Relaxed point defects in Ba5SiB2N6 (Imm2)

Each is one defect in a periodic cell, named by the atoms that it adds and removes. Nearby atoms may have rearranged, and its site needn't be the most stable one. Unless it was free, the lattice is the bulk crystal's, which may come from another functional.

One Ba vacancy (B10Ba24N30Si5, net moment 2 μB), relaxed in r2SCAN+rVV10:
69
Lattice="-8.2698 8.0633 0 0 8.0633 8.3523 -4.1349 20.1582 -4.1762" pbc="T T T"
N -8.282 24.204 -2.85
Ba -5.978 18.25 -2.179
Ba -6.013 22.11 -2.203
Ba -10.509 26.277 -2.195
Ba -10.383 22.231 -2.028
N -4.171 12.087 -1.353
N -4.132 20.166 -1.22
N -5.607 16.155 -0.456
N -5.612 24.133 -0.448
N -10.875 24.268 -0.384
N -2.608 8.034 -0.322
N -5.708 8.063 -0.19
Ba -8.202 16.195 -0.088
Ba -8.224 24.22 -0.071
B -4.145 12.076 0.005
N -8.268 10.819 0.12
B -8.262 12.165 0.099
N -8.257 13.518 0.116
N -8.305 18.837 0.08
B -8.32 20.187 0.078
B -4.107 20.154 0.129
N -8.343 21.534 0.095
N -8.195 26.867 0.146
B -8.198 28.215 0.139
Si -4.137 8.065 0.257
Si -4.124 16.147 0.32
Si -4.127 24.162 0.317
N -4.121 12.063 1.354
N -4.078 20.142 1.481
Ba -6.386 10.006 2.019
Ba -6.233 22.141 2.042
Ba -10.29 26.217 2.01
Ba -1.981 6.035 2.117
Ba -2.013 10.164 2.114
Ba -6.185 14.077 2.09
Ba -6.185 18.098 2.124
Ba -10.335 22.245 2.145
Ba -10.367 30.272 2.125
Ba -6.028 26.234 2.224
N -8.249 16.138 2.688
N -8.23 24.21 2.772
N -6.789 20.135 3.747
N -6.754 12.056 3.773
N -1.524 12.161 3.804
N -9.811 28.186 3.891
B -8.259 16.126 4.045
N -6.705 28.197 3.963
B -8.279 24.215 4.129
Ba -4.163 12.048 4.206
Ba -4.207 20.098 4.248
N -4.064 9.404 4.338
N -4.121 22.77 4.305
B -4.123 24.123 4.278
N -4.12 25.468 4.294
N -4.159 14.743 4.382
B -4.173 16.091 4.367
N -4.186 17.442 4.393
Si -8.268 28.217 4.436
Si -8.276 20.172 4.509
N -8.271 16.115 5.391
N -8.336 24.222 5.479
Ba -2.131 18.096 6.241
Ba -6.202 22.193 6.249
Ba -2.079 14.006 6.293
Ba -1.927 9.963 6.362
Ba -6.359 14.194 6.367
Ba -6.418 18.072 6.425
N -4.136 12.06 6.973
B -4.142 12.085 8.329
